Relaxed point defects in P2S3SeBr2Zn8 (P-4)

Each is one defect in a periodic cell, named by the atoms that it adds and removes. Nearby atoms may have rearranged, and its site needn't be the most stable one. Unless it was free, the lattice is the bulk crystal's, which may come from another functional.

Br in place of one Zn atom (Br9P8S12Se4Zn31, charge -2, atomic moments summing to 0.6 μB), loosely relaxed in r2SCAN:
64
Lattice="-11.201 0 0 0 -11.201 0 -5.6005 -5.6005 11.0694" pbc="T T T"
P -11.187 -11.195 0.048
Se -8.43 -8.367 0.049
P -5.59 -5.585 0.006
P -5.674 -11.132 0.081
Se -2.855 -8.345 0.115
Zn -10.058 -4.084 1.174
Zn -4.425 -4.077 1.245
Zn -6.861 -1.47 1.223
Zn -10.056 -9.705 1.324
Zn -6.801 -7.013 1.302
Zn -1.173 -7.015 1.266
Zn -1.156 -1.508 1.271
Zn -4.503 -9.665 1.356
Br -8.439 -5.433 2.548
Br -8.453 -11.353 2.722
Br -2.711 -5.543 2.713
S -5.597 -2.707 2.702
Br -2.815 -11.177 2.785
S -11.26 -8.365 2.776
S -11.206 -2.829 2.789
S -5.676 -8.358 2.881
Zn -10.007 -12.754 4.349
Zn -4.373 -12.738 4.315
Zn -12.39 -9.687 4.338
Zn -6.784 -4.003 4.286
Zn -6.851 -9.745 4.381
Zn -4.338 -7.159 4.364
Zn -12.396 -4.105 4.351
Zn -9.969 -7.246 4.472
S -8.781 -9.039 5.249
P -5.064 -5.211 5.201
S -13.964 -13.973 5.514
S -8.374 -13.991 5.525
P -11.344 -11.324 5.532
P -5.558 -11.223 5.546
S -13.979 -8.414 5.565
Br -7.553 -6.317 5.597
P -11.174 -5.617 5.553
Zn -9.365 -4.687 6.65
Zn -7.107 -12.421 6.727
Zn -12.803 -12.459 6.795
Zn -9.822 -10.25 6.806
Zn -4.125 -9.942 6.802
Zn -12.696 -6.808 6.764
Zn -3.956 -4.284 6.887
Br -5.608 -8.356 8.192
Br -11.27 -13.969 8.302
Br -5.578 -14.009 8.312
S -8.408 -11.276 8.3
S -14.026 -11.191 8.296
Br -11.204 -8.418 8.29
S -13.96 -5.588 8.33
S -8.392 -5.537 8.518
Zn -7.074 -9.948 9.707
Zn -15.409 -6.773 9.737
Zn -12.672 -15.548 9.827
Zn -9.756 -12.41 9.813
Zn -15.336 -12.348 9.823
Zn -12.664 -10.022 9.786
Zn -9.714 -6.605 9.942
Zn -7.179 -15.626 10.004
P -5.651 -11.163 11.003
Se -14.03 -8.378 10.967
Se -8.404 -8.375 11.049

S in place of one Br atom (Br7P8S13Se4Zn32, charge -1), relaxed in r2SCAN:
64
Lattice="-11.201 0 0 0 -11.201 0 -5.6005 -5.6005 11.0694" pbc="T T T"
Zn -4.453 -9.724 1.249
Zn -6.758 -7.079 1.24
Zn -10.037 -4.094 1.247
Zn -6.765 -1.493 1.241
Zn -1.172 -1.507 1.247
Zn -10.052 -9.702 1.262
Zn -1.156 -7.106 1.256
Zn -4.444 -4.113 1.251
Br -8.404 -11.194 2.779
Br -2.802 -11.204 2.784
S -11.201 -8.398 2.809
S -5.607 -8.398 2.795
Br -8.399 -5.59 2.783
Br -2.798 -5.608 2.778
S -11.204 -2.799 2.809
S -5.607 -2.799 2.806
Zn -9.985 -12.703 4.345
Zn -4.393 -12.716 4.341
Zn -12.42 -9.692 4.35
Zn -6.841 -9.674 4.346
Zn -9.979 -7.104 4.349
Zn -4.367 -7.133 4.347
Zn -12.426 -4.1 4.341
Zn -6.812 -4.089 4.345
P -5.608 -11.193 5.54
S -13.982 -8.398 5.541
S -8.42 -8.404 5.538
P -5.596 -5.613 5.54
S -8.4 -2.8 5.528
S -2.807 -2.805 5.532
P -11.178 -11.183 5.554
P -11.227 -5.616 5.55
Zn -12.722 -12.403 6.72
Zn -7.152 -12.39 6.743
Zn -4.062 -9.982 6.726
Zn -7.146 -6.814 6.727
Zn -9.689 -4.392 6.717
Zn -4.056 -4.417 6.743
Zn -9.872 -9.811 6.899
Zn -12.53 -6.982 6.9
Br -11.204 -14 8.274
Br -5.604 -14.001 8.264
S -13.968 -11.17 8.264
S -8.434 -11.168 8.259
S -11.2 -8.398 8.257
Br -5.605 -8.398 8.268
S -13.968 -5.626 8.262
S -8.44 -5.622 8.26
Zn -12.48 -9.861 9.608
Zn -9.908 -6.943 9.611
Zn -12.691 -15.668 9.824
Zn -7.123 -15.687 9.793
Zn -15.281 -12.313 9.797
Zn -9.698 -12.336 9.824
Zn -7.117 -10.043 9.815
Zn -15.286 -6.75 9.817
P -11.227 -11.174 11.039
Se -13.981 -8.418 11.04
Se -8.427 -8.388 11.049
P -11.168 -5.635 11.04
Se -14.008 -13.997 11.055
Se -8.401 -14.013 11.059
P -5.604 -11.198 11.066
P -5.603 -5.604 11.067

S in place of one Zn atom (Br8P8S13Se4Zn31, charge +2), loosely relaxed in r2SCAN:
64
Lattice="-11.201 0 0 0 -11.201 0 -5.6005 -5.6005 11.0694" pbc="T T T"
P -5.611 -11.21 0.043
Se -8.408 -2.763 0.04
Se -2.764 -2.748 0.02
S -10.054 -9.824 1.206
Zn -1.238 -7.017 1.171
Zn -4.467 -9.693 1.276
Zn -4.427 -4.162 1.261
Zn -10.054 -4.089 1.273
Zn -6.725 -1.512 1.345
Zn -6.775 -7.067 1.363
Zn -1.217 -1.424 1.397
S -11.246 -8.372 2.692
Br -2.801 -11.171 2.784
S -5.622 -8.418 2.827
Br -8.407 -5.601 2.784
Br -2.796 -5.619 2.767
S -5.541 -2.856 2.815
S -11.185 -2.763 2.805
Br -8.146 -11.448 3.027
Zn -12.427 -9.723 4.338
Zn -9.914 -7.141 4.305
Zn -4.386 -7.125 4.334
Zn -12.424 -4.089 4.3
Zn -9.925 -12.731 4.361
Zn -4.398 -12.75 4.368
Zn -6.794 -9.718 4.391
Zn -6.807 -4.067 4.359
P -11.175 -11.205 5.52
S -8.383 -8.406 5.531
S -2.788 -8.413 5.504
P -11.212 -5.651 5.473
P -5.597 -5.61 5.524
S -13.971 -2.802 5.521
P -5.563 -11.211 5.602
S -8.406 -2.845 5.584
Zn -12.697 -12.42 6.722
Zn -7.154 -12.408 6.733
Zn -9.69 -9.963 6.731
Zn -12.709 -6.861 6.723
Zn -7.098 -6.823 6.731
Zn -9.678 -4.449 6.713
Zn -4.069 -4.375 6.669
Zn -4.041 -9.974 6.756
S -14.006 -5.586 8.23
Br -11.236 -14.041 8.269
Br -5.596 -14.005 8.264
S -13.962 -11.191 8.269
S -8.416 -11.171 8.267
Br -11.206 -8.393 8.289
Br -5.56 -8.308 8.347
S -8.401 -5.633 8.272
Zn -12.639 -15.728 9.744
Zn -7.162 -15.486 9.661
Zn -15.394 -12.274 9.706
Zn -9.75 -12.347 9.753
Zn -12.699 -9.992 9.809
Zn -7.099 -9.992 9.78
Zn -15.219 -6.75 9.794
Zn -9.722 -6.747 9.83
Se -14.142 -14.032 11.036
Se -8.443 -13.985 11.047
P -5.61 -11.149 11.049
P -5.627 -16.634 11.056
P -11.252 -11.239 11.051

S in place of one Zn atom (Br8P8S13Se4Zn31, charge +1, atomic moments summing to 0.7 μB), relaxed in r2SCAN:
64
Lattice="-11.201 0 0 0 -11.201 0 -5.6005 -5.6005 11.0694" pbc="T T T"
Se -2.807 -8.392 0.001
P -11.212 -5.599 0.024
P -5.622 -5.621 0.001
Se -8.396 -2.78 0.028
Se -2.736 -2.752 0.032
P -5.601 -0.032 0.04
S -10.007 -9.762 0.985
Zn -4.451 -9.704 1.26
Zn -6.784 -7.065 1.336
Zn -1.188 -7.073 1.285
Zn -10.049 -4.099 1.269
Zn -4.407 -4.144 1.286
Zn -1.127 -1.389 1.339
Zn -6.754 -1.492 1.359
Br -2.771 -11.184 2.77
S -5.632 -8.423 2.802
Br -8.415 -5.617 2.777
Br -2.816 -5.577 2.802
S -11.172 -2.755 2.798
S -5.561 -2.842 2.819
S -11.349 -8.289 2.92
Br -8.206 -11.42 3.005
Zn -4.395 -12.726 4.348
Zn -4.404 -7.131 4.325
Zn -12.422 -4.054 4.307
Zn -6.821 -4.08 4.347
Zn -9.938 -12.714 4.368
Zn -12.438 -9.69 4.398
Zn -6.814 -9.728 4.36
Zn -9.971 -7.118 4.361
S -13.995 -13.995 5.527
P -11.191 -11.209 5.549
S -8.394 -8.413 5.531
S -2.836 -8.406 5.543
P -11.207 -5.578 5.518
P -5.613 -5.616 5.526
P -5.566 -11.198 5.582
S -8.4 -2.832 5.576
Zn -12.711 -12.426 6.73
Zn -7.141 -12.402 6.723
Zn -9.69 -9.97 6.743
Zn -12.717 -6.842 6.687
Zn -7.126 -6.83 6.722
Zn -9.684 -4.392 6.748
Zn -4.076 -4.387 6.675
Zn -4.067 -9.971 6.771
Br -5.613 -13.996 8.241
S -14 -5.613 8.213
Br -11.224 -14.02 8.296
S -13.97 -11.187 8.273
S -8.403 -11.179 8.276
Br -11.207 -8.393 8.286
Br -5.596 -8.368 8.32
S -8.415 -5.629 8.268
Zn -12.611 -15.761 9.715
Zn -7.151 -15.525 9.683
Zn -15.399 -12.283 9.707
Zn -15.235 -6.819 9.736
Zn -9.71 -12.348 9.795
Zn -12.683 -10.01 9.814
Zn -7.093 -10.033 9.826
Zn -9.707 -6.773 9.836
P -5.568 -16.694 10.926
Se -14.071 -14.051 10.89

Se in place of one Br atom (Br7P8S12Se5Zn32, charge -1), relaxed in r2SCAN:
64
Lattice="-11.201 0 0 0 -11.201 0 -5.6005 -5.6005 11.0694" pbc="T T T"
Zn -4.445 -4.113 1.248
Zn -6.762 -1.493 1.235
Zn -1.165 -1.506 1.246
Zn -10.052 -9.707 1.268
Zn -4.447 -9.709 1.265
Zn -6.761 -7.097 1.253
Zn -1.157 -7.1 1.26
Zn -10.048 -4.101 1.253
Br -8.397 -11.196 2.78
Br -2.796 -11.206 2.782
S -11.201 -8.394 2.808
S -5.605 -8.396 2.806
Br -8.401 -5.592 2.781
Br -2.803 -5.608 2.781
S -11.207 -2.799 2.805
S -5.607 -2.799 2.801
Zn -9.984 -12.715 4.336
Zn -4.391 -12.716 4.332
Zn -12.416 -9.692 4.348
Zn -6.833 -9.678 4.345
Zn -4.373 -7.126 4.348
Zn -12.428 -4.092 4.335
Zn -6.815 -4.091 4.337
Zn -9.979 -7.105 4.35
P -11.181 -11.2 5.539
P -5.604 -11.198 5.535
S -13.99 -8.397 5.527
S -8.408 -8.405 5.529
P -11.228 -5.604 5.537
P -5.595 -5.604 5.54
S -8.4 -2.804 5.523
S -2.803 -2.795 5.524
Zn -12.718 -12.403 6.727
Zn -7.139 -12.403 6.735
Zn -4.064 -9.98 6.722
Zn -7.141 -6.813 6.726
Zn -9.693 -4.391 6.718
Zn -4.068 -4.386 6.737
Zn -9.821 -9.865 6.856
Zn -12.591 -6.934 6.86
Br -11.2 -14 8.275
Br -5.605 -13.998 8.264
S -13.988 -11.186 8.263
S -8.415 -11.19 8.257
Se -11.205 -8.406 8.26
Br -5.603 -8.399 8.269
S -13.991 -5.599 8.259
S -8.423 -5.604 8.259
Zn -12.542 -9.915 9.665
Zn -9.861 -6.889 9.659
Zn -12.685 -15.664 9.817
Zn -7.113 -15.667 9.792
Zn -15.286 -12.34 9.8
Zn -9.701 -12.337 9.82
Zn -7.112 -10.045 9.811
Zn -15.288 -6.747 9.814
Se -14.007 -14.009 11.064
Se -8.399 -14.007 11.064
P -11.226 -11.194 11.058
P -5.6 -11.205 11.061
Se -14 -8.416 11.056
Se -8.416 -8.389 11.055
P -11.168 -5.611 11.06
P -5.604 -5.599 11.065

Se in place of one Zn atom (Br8P8S12Se5Zn31, charge +2), relaxed in r2SCAN:
64
Lattice="-11.201 0 0 0 -11.201 0 -5.6005 -5.6005 11.0694" pbc="T T T"
P -5.609 -11.21 0.034
Se -8.408 -2.775 0.026
Se -2.767 -2.756 0.005
Zn -1.272 -6.99 1.169
Se -10 -9.804 1.299
Zn -4.47 -9.694 1.272
Zn -4.413 -4.154 1.252
Zn -10.054 -4.088 1.271
Zn -6.713 -1.538 1.309
Zn -6.757 -7.039 1.363
Zn -1.225 -1.442 1.383
S -11.294 -8.327 2.731
Br -2.807 -11.177 2.78
S -5.624 -8.415 2.821
Br -8.414 -5.603 2.785
Br -2.802 -5.611 2.777
S -5.539 -2.862 2.806
S -11.192 -2.77 2.807
Br -8.114 -11.499 3.05
Zn -9.916 -7.12 4.335
Zn -4.389 -7.124 4.333
Zn -12.427 -4.084 4.313
Zn -9.942 -12.759 4.38
Zn -4.401 -12.749 4.358
Zn -12.457 -9.737 4.351
Zn -6.783 -9.703 4.397
Zn -6.807 -4.069 4.353
P -11.177 -11.207 5.515
S -8.385 -8.408 5.53
S -2.796 -8.409 5.509
P -11.217 -5.636 5.491
P -5.598 -5.607 5.523
S -13.981 -2.8 5.522
P -5.563 -11.213 5.597
S -8.403 -2.854 5.592
Zn -12.704 -12.419 6.716
Zn -7.153 -12.408 6.73
Zn -9.694 -9.965 6.73
Zn -12.706 -6.861 6.726
Zn -7.098 -6.821 6.729
Zn -9.683 -4.444 6.727
Zn -4.069 -4.38 6.675
Zn -4.049 -9.97 6.757
S -14.005 -5.593 8.23
Br -11.231 -14.026 8.266
Br -5.6 -14.006 8.27
S -13.965 -11.188 8.261
S -8.414 -11.172 8.261
Br -11.199 -8.394 8.285
Br -5.566 -8.322 8.332
S -8.397 -5.633 8.271
Zn -12.621 -15.724 9.719
Zn -7.164 -15.494 9.676
Zn -15.397 -12.268 9.699
Zn -9.745 -12.341 9.751
Zn -12.696 -9.998 9.801
Zn -7.097 -9.997 9.775
Zn -15.228 -6.757 9.788
Zn -9.718 -6.747 9.826
P -5.655 -16.702 11.03
Se -14.07 -13.984 11.002
Se -8.449 -13.984 11.045
P -11.238 -11.221 11.047
P -5.61 -11.15 11.049

Se in place of one Zn atom (Br8P8S12Se5Zn31, charge +1, atomic moments summing to 0.7 μB), loosely relaxed in r2SCAN:
64
Lattice="-11.201 0 0 0 -11.201 0 -5.6005 -5.6005 11.0694" pbc="T T T"
P -11.194 -5.602 0.002
Se -8.402 -2.782 0.03
Se -2.742 -2.77 0.01
P -5.589 -0.036 0.027
Se -10.072 -9.635 1.166
Zn -1.243 -7.03 1.242
Zn -4.456 -9.706 1.258
Zn -6.741 -7.071 1.3
Zn -10.053 -4.102 1.27
Zn -4.398 -4.122 1.267
Zn -6.728 -1.519 1.33
Zn -1.173 -1.441 1.354
Br -2.8 -11.204 2.782
S -5.618 -8.421 2.806
Br -8.415 -5.642 2.77
Br -2.819 -5.577 2.793
S -5.554 -2.851 2.82
S -11.188 -2.779 2.811
S -11.422 -8.306 2.892
Br -8.179 -11.453 2.987
Zn -9.975 -7.129 4.346
Zn -4.398 -7.128 4.327
Zn -12.432 -4.069 4.33
Zn -6.819 -4.091 4.343
Zn -9.931 -12.732 4.353
Zn -4.401 -12.739 4.364
Zn -12.489 -9.738 4.403
Zn -6.806 -9.733 4.352
S -13.997 -14 5.546
P -11.181 -11.217 5.528
S -8.397 -8.418 5.51
S -2.832 -8.402 5.548
P -11.218 -5.606 5.513
P -5.605 -5.615 5.531
P -5.568 -11.201 5.587
S -8.395 -2.842 5.568
Zn -12.703 -12.42 6.729
Zn -7.135 -12.416 6.727
Zn -9.688 -9.972 6.728
Zn -12.717 -6.844 6.72
Zn -7.121 -6.836 6.719
Zn -9.683 -4.415 6.719
Zn -4.08 -4.391 6.705
Zn -4.075 -9.963 6.773
S -13.999 -5.605 8.245
Br -11.192 -14.024 8.254
Br -5.606 -14.008 8.271
S -13.961 -11.164 8.254
S -8.399 -11.178 8.262
Br -11.197 -8.392 8.276
Br -5.588 -8.343 8.329
S -8.409 -5.627 8.254
Zn -12.592 -15.725 9.717
Zn -7.164 -15.537 9.7
Zn -15.348 -12.285 9.713
Zn -9.733 -12.333 9.768
Zn -12.685 -10.002 9.809
Zn -7.076 -10.037 9.803
Zn -15.241 -6.757 9.809
Zn -9.694 -6.766 9.822
Se -13.927 -13.956 10.857
P -5.651 -16.728 11
Se -8.436 -13.981 11.05
P -11.207 -11.189 11.063

P in place of one Br atom (Br7P9S12Se4Zn32, charge -2), relaxed in r2SCAN:
64
Lattice="-11.201 0 0 0 -11.201 0 -5.6005 -5.6005 11.0694" pbc="T T T"
Zn -6.761 -7.098 1.249
Zn -10.036 -4.088 1.24
Zn -4.445 -4.112 1.211
Zn -6.757 -1.488 1.211
Zn -1.173 -1.507 1.244
Zn -10.057 -9.702 1.271
Zn -4.45 -9.706 1.26
Zn -1.15 -7.104 1.265
Br -8.402 -11.192 2.775
Br -2.798 -11.2 2.79
S -11.203 -8.397 2.822
S -5.606 -8.396 2.804
Br -8.404 -5.59 2.787
Br -2.804 -5.607 2.771
S -11.209 -2.803 2.798
S -5.602 -2.8 2.788
Zn -9.986 -12.723 4.334
Zn -4.399 -12.715 4.329
Zn -6.839 -9.671 4.348
Zn -12.43 -4.087 4.338
Zn -6.8 -4.092 4.333
Zn -12.406 -9.697 4.391
Zn -9.989 -7.103 4.387
Zn -4.366 -7.137 4.353
P -5.612 -11.198 5.537
S -13.994 -8.397 5.526
S -8.401 -8.403 5.522
P -11.256 -5.602 5.549
P -5.591 -5.61 5.542
S -8.394 -2.81 5.517
S -2.815 -2.796 5.526
P -11.147 -11.203 5.554
Zn -12.718 -12.39 6.716
Zn -7.156 -12.395 6.743
Zn -4.046 -9.995 6.714
Zn -7.157 -6.807 6.728
Zn -9.693 -4.407 6.709
Zn -4.056 -4.409 6.751
Zn -9.922 -9.772 6.954
Zn -12.478 -7.025 6.958
Br -11.201 -13.999 8.273
Br -5.606 -13.998 8.258
S -13.982 -11.193 8.263
S -8.425 -11.19 8.258
P -11.202 -8.403 8.264
Br -5.603 -8.404 8.266
S -13.977 -5.607 8.261
S -8.43 -5.599 8.262
Zn -12.43 -9.833 9.557
Zn -9.973 -6.972 9.562
Zn -12.682 -15.684 9.827
Zn -7.124 -15.681 9.792
Zn -15.279 -12.319 9.797
Zn -9.71 -12.315 9.833
Zn -7.135 -10.049 9.821
Zn -15.271 -6.744 9.821
P -11.26 -11.187 11.048
Se -13.987 -8.423 11.047
Se -8.417 -8.373 11.05
P -11.141 -5.615 11.05
Se -14.012 -14.008 11.06
Se -8.398 -14.001 11.063
P -5.603 -11.201 11.064
P -5.603 -5.6 11.067

P in place of one Br atom (Br7P9S12Se4Zn32, charge -1, atomic moments summing to 0.6 μB), relaxed in r2SCAN:
64
Lattice="-11.201 0 0 0 -11.201 0 -5.6005 -5.6005 11.0694" pbc="T T T"
P -11.201 -5.596 0.028
Zn -4.419 -9.759 1.217
Zn -6.757 -7.105 1.25
Zn -4.449 -4.116 1.222
Zn -6.771 -1.51 1.215
Zn -1.165 -1.503 1.248
Zn -10.055 -9.705 1.27
Zn -1.156 -7.104 1.282
Zn -10.032 -4.076 1.266
Br -8.397 -11.206 2.779
Br -2.789 -11.198 2.792
S -11.201 -8.407 2.824
S -5.599 -8.443 2.772
Br -8.403 -5.599 2.785
Br -2.803 -5.6 2.772
S -11.19 -2.755 2.836
S -5.605 -2.795 2.787
Zn -4.4 -12.714 4.327
Zn -6.837 -9.676 4.347
Zn -4.377 -7.145 4.325
Zn -12.42 -4.088 4.337
Zn -6.822 -4.084 4.316
Zn -9.956 -12.67 4.383
Zn -12.434 -9.662 4.387
Zn -9.991 -7.104 4.377
S -8.393 -13.995 5.538
P -5.605 -11.193 5.535
S -8.408 -8.402 5.543
S -2.809 -8.383 5.542
P -5.599 -5.606 5.507
S -2.803 -2.788 5.513
P -11.176 -11.138 5.61
P -11.251 -5.61 5.554
Zn -12.733 -12.404 6.726
Zn -4.062 -9.983 6.726
Zn -7.127 -6.81 6.717
Zn -9.7 -4.397 6.707
Zn -4.071 -4.393 6.714
Zn -7.117 -12.406 6.752
Zn -9.806 -9.784 6.998
Zn -12.538 -6.969 6.954
S -14.011 -5.588 8.249
S -8.415 -5.599 8.244
Br -11.208 -13.995 8.267
Br -5.599 -14.007 8.267
S -14.005 -11.209 8.268
S -8.4 -11.205 8.278
P -11.268 -8.406 8.26
Br -5.606 -8.399 8.268
Zn -9.871 -6.976 9.519
Zn -12.486 -9.89 9.561
Zn -12.704 -15.665 9.797
Zn -7.11 -15.674 9.788
Zn -15.291 -12.332 9.821
Zn -9.718 -12.329 9.837
Zn -7.103 -10.044 9.828
Zn -15.285 -6.75 9.812
P -11.259 -11.186 11.048
Se -13.995 -8.429 11.033
Se -8.416 -8.382 11.047
P -11.174 -5.663 10.99
Se -14.007 -14.015 11.063
Se -8.393 -14.007 11.054
P -5.601 -5.6 11.064

P in place of one Zn atom (Br8P9S12Se4Zn31, charge +3), loosely relaxed in r2SCAN:
64
Lattice="-11.201 0 0 0 -11.201 0 -5.6005 -5.6005 11.0694" pbc="T T T"
P -5.592 -11.196 0.031
Se -8.564 -8.489 0.048
P -11.203 -5.558 0.009
Se -8.418 -2.799 0.013
Se -2.753 -2.741 0.023
P -11.143 -11.092 0.058
Zn -1.254 -7.043 1.134
P -10.013 -9.72 1.242
Zn -4.421 -4.137 1.236
Zn -6.642 -1.632 1.16
Zn -4.473 -9.694 1.3
Zn -10.046 -4.097 1.292
Zn -6.716 -6.986 1.416
Zn -1.202 -1.434 1.39
Br -8.589 -10.951 2.618
S -11.081 -8.548 2.579
Br -2.808 -11.185 2.787
S -5.593 -8.38 2.833
Br -8.404 -5.603 2.787
Br -2.763 -5.647 2.763
S -11.199 -2.785 2.811
S -5.585 -2.837 2.797
Zn -4.394 -12.759 4.343
Zn -4.332 -7.097 4.341
Zn -12.435 -4.113 4.306
Zn -6.804 -4.085 4.349
Zn -12.514 -9.846 4.398
Zn -6.752 -9.572 4.437
Zn -9.811 -7.055 4.4
Zn -10.072 -12.846 4.466
P -5.637 -11.23 5.509
S -13.983 -8.435 5.507
P -11.21 -5.644 5.498
P -5.583 -5.606 5.523
S -13.979 -2.804 5.501
S -8.399 -2.827 5.546
P -11.155 -11.204 5.577
S -8.367 -8.386 5.599
Zn -12.705 -12.446 6.732
Zn -7.164 -12.405 6.738
Zn -4.104 -10.003 6.708
Zn -12.687 -6.885 6.736
Zn -9.67 -4.439 6.73
Zn -4.044 -4.387 6.664
Zn -9.684 -9.945 6.794
Zn -7.051 -6.799 6.793
S -14.02 -11.237 8.244
S -14.002 -5.607 8.225
Br -11.253 -14.039 8.29
Br -5.598 -14.005 8.259
S -8.398 -11.185 8.287
Br -11.205 -8.395 8.299
Br -5.552 -8.339 8.335
S -8.345 -5.58 8.311
Zn -12.633 -15.757 9.719
Zn -15.458 -12.301 9.689
Zn -7.082 -15.479 9.755
Zn -9.745 -12.352 9.772
Zn -12.741 -10.049 9.778
Zn -7.093 -10.002 9.807
Zn -15.223 -6.756 9.79
Zn -9.684 -6.727 9.825
P -11.248 -11.214 11.04
Se -8.459 -14.002 11.06

P in place of one Zn atom (Br8P9S12Se4Zn31, charge +1), relaxed in r2SCAN:
64
Lattice="-11.201 0 0 0 -11.201 0 -5.6005 -5.6005 11.0694" pbc="T T T"
P -5.626 -11.213 0.028
P -11.208 -10.981 0.046
P -5.639 -5.611 0.003
Se -8.406 -2.763 0.028
Se -2.758 -2.732 0.023
Zn -1.262 -7.023 1.108
Zn -4.489 -9.683 1.252
Zn -6.805 -7.075 1.309
Zn -4.382 -4.162 1.258
Zn -10.06 -4.079 1.255
Zn -6.705 -1.54 1.329
Zn -1.15 -1.388 1.341
P -9.956 -9.773 1.393
S -11.237 -8.402 2.582
Br -2.825 -11.169 2.767
S -5.648 -8.416 2.808
Br -8.42 -5.591 2.772
Br -2.774 -5.636 2.772
S -5.514 -2.875 2.815
S -11.196 -2.771 2.803
Br -8.059 -11.593 3.113
Zn -12.429 -9.744 4.282
Zn -9.947 -7.142 4.279
Zn -4.389 -7.135 4.313
Zn -12.415 -4.083 4.318
Zn -9.933 -12.763 4.371
Zn -4.401 -12.738 4.368
Zn -6.781 -9.732 4.385
Zn -6.803 -4.072 4.356
P -11.179 -11.207 5.502
S -13.968 -8.411 5.475
S -8.4 -8.416 5.498
P -11.208 -5.65 5.479
P -5.596 -5.622 5.522
S -13.981 -2.806 5.53
P -5.535 -11.192 5.619
S -8.401 -2.863 5.607
Zn -12.697 -12.421 6.722
Zn -7.137 -12.404 6.727
Zn -9.698 -9.963 6.72
Zn -12.718 -6.839 6.722
Zn -7.113 -6.833 6.723
Zn -9.691 -4.458 6.726
Zn -4.07 -4.393 6.693
Zn -4.006 -9.962 6.765
Br -11.261 -14.041 8.277
Br -5.608 -14.001 8.252
S -13.948 -11.194 8.279
S -8.418 -11.166 8.256
Br -11.205 -8.392 8.275
Br -5.561 -8.31 8.328
S -14.018 -5.601 8.255
S -8.394 -5.629 8.276
Zn -7.138 -15.528 9.726
Zn -15.398 -12.288 9.707
Zn -9.782 -12.325 9.736
Zn -12.706 -15.697 9.801
Zn -12.695 -9.992 9.824
Zn -7.107 -9.967 9.769
Zn -9.724 -6.744 9.825
Zn -15.271 -6.678 9.89
Se -8.484 -13.973 11.005
P -5.621 -11.136 11.025
Se -14.183 -14.009 11.065

P in place of one Zn atom (Br8P9S12Se4Zn31, charge +2, atomic moments summing to 0.7 μB), loosely relaxed in r2SCAN:
64
Lattice="-11.201 0 0 0 -11.201 0 -5.6005 -5.6005 11.0694" pbc="T T T"
P -5.609 -11.208 0.04
P -11.211 -11.056 0.023
Se -8.565 -8.445 0.037
Se -8.41 -2.768 0.027
Se -2.767 -2.744 0.016
Zn -1.263 -7.02 1.125
P -10.05 -9.709 1.229
Zn -4.42 -4.138 1.246
Zn -4.488 -9.685 1.282
Zn -10.053 -4.072 1.271
Zn -6.725 -1.526 1.312
Zn -6.75 -7.024 1.388
Zn -1.192 -1.428 1.363
S -11.149 -8.474 2.572
Br -2.809 -11.172 2.776
S -5.628 -8.412 2.836
Br -8.413 -5.594 2.782
Br -2.775 -5.641 2.763
S -11.183 -2.761 2.809
S -5.554 -2.845 2.811
Br -8.238 -11.354 2.934
Zn -12.456 -9.787 4.339
Zn -9.862 -7.113 4.338
Zn -4.374 -7.119 4.331
Zn -12.404 -4.096 4.304
Zn -4.387 -12.757 4.362
Zn -9.935 -12.748 4.374
Zn -6.791 -9.716 4.389
Zn -6.799 -4.069 4.359
P -11.165 -11.212 5.535
S -13.971 -8.417 5.485
S -8.372 -8.417 5.546
P -11.203 -5.658 5.479
P -5.593 -5.612 5.527
S -13.967 -2.813 5.515
P -5.565 -11.223 5.586
S -8.398 -2.846 5.583
Zn -12.7 -12.43 6.726
Zn -7.155 -12.403 6.737
Zn -9.694 -9.958 6.749
Zn -4.038 -9.975 6.734
Zn -12.69 -6.87 6.733
Zn -9.68 -4.451 6.721
Zn -4.045 -4.4 6.673
Zn -7.086 -6.825 6.752
S -14.002 -5.61 8.239
Br -11.258 -14.043 8.279
Br -5.608 -14.008 8.256
S -13.985 -11.22 8.273
S -8.415 -11.174 8.274
Br -11.201 -8.399 8.291
Br -5.554 -8.327 8.326
S -8.375 -5.612 8.29
Zn -7.144 -15.485 9.722
Zn -15.442 -12.289 9.697
Zn -9.777 -12.331 9.75
Zn -12.662 -15.735 9.763
Zn -12.718 -10.008 9.805
Zn -7.105 -9.981 9.779
Zn -15.25 -6.724 9.832
Zn -9.713 -6.738 9.827
Se -8.477 -13.978 11.039
P -11.251 -11.211 11.059
P -5.615 -11.137 11.055

Zn in place of one Br atom (Br7P8S12Se4Zn33, charge +3), relaxed in r2SCAN:
64
Lattice="-11.201 0 0 0 -11.201 0 -5.6005 -5.6005 11.0694" pbc="T T T"
Se -8.415 -8.369 0.001
Se -2.783 -2.842 0.007
P -0.014 -0.01 0.014
Zn -6.737 -7.086 1.239
Zn -1.164 -7.115 1.241
Zn -10.022 -9.735 1.251
Zn -4.302 -9.668 1.322
Zn -4.429 -4.123 1.297
Zn -1.146 -1.518 1.274
Zn -10.192 -4.307 1.466
Zn -6.73 -1.455 1.472
Br -2.812 -11.209 2.748
S -5.609 -8.439 2.747
Br -8.386 -11.229 2.767
S -11.191 -8.418 2.76
Br -8.379 -5.602 2.767
Br -2.785 -5.615 2.764
S -11.192 -2.793 2.831
S -5.563 -2.832 2.84
Zn -4.341 -12.72 4.341
Zn -12.391 -9.686 4.286
Zn -6.783 -9.708 4.318
Zn -9.972 -7.174 4.294
Zn -4.378 -7.138 4.251
Zn -12.412 -4.126 4.323
Zn -6.822 -4.117 4.345
Zn -9.963 -12.741 4.379
P -11.203 -11.188 5.53
P -5.592 -11.231 5.518
S -8.371 -8.416 5.496
S -2.817 -8.439 5.464
P -5.591 -5.661 5.507
P -11.152 -5.64 5.514
S -13.958 -2.812 5.518
S -8.383 -2.83 5.536
Zn -12.884 -6.716 6.452
Zn -9.498 -10.129 6.564
Zn -4.165 -4.284 6.6
Zn -7.085 -12.463 6.728
Zn -12.705 -12.421 6.723
Zn -4.091 -9.996 6.696
Zn -7.096 -6.866 6.731
Zn -9.666 -4.394 6.719
Br -11.174 -13.995 8.235
Br -5.559 -14.046 8.248
S -14.021 -11.226 8.224
S -8.368 -11.221 8.242
Br -5.609 -8.451 8.236
S -8.367 -5.606 8.238
S -13.958 -5.667 8.274
Zn -15.337 -12.391 9.747
Zn -15.531 -6.83 9.708
Zn -7.036 -15.641 9.762
Zn -12.593 -15.366 9.777
Zn -9.672 -12.367 9.773
Zn -7.076 -10.056 9.776
Zn -12.674 -6.832 9.815
Zn -12.821 -10.309 9.911
Zn -9.437 -6.643 9.946
Se -8.382 -14.03 11.01
P -5.6 -11.232 11.031
Se -13.974 -8.426 11.001
P -11.184 -5.618 11.047
P -11.136 -11.211 11.057
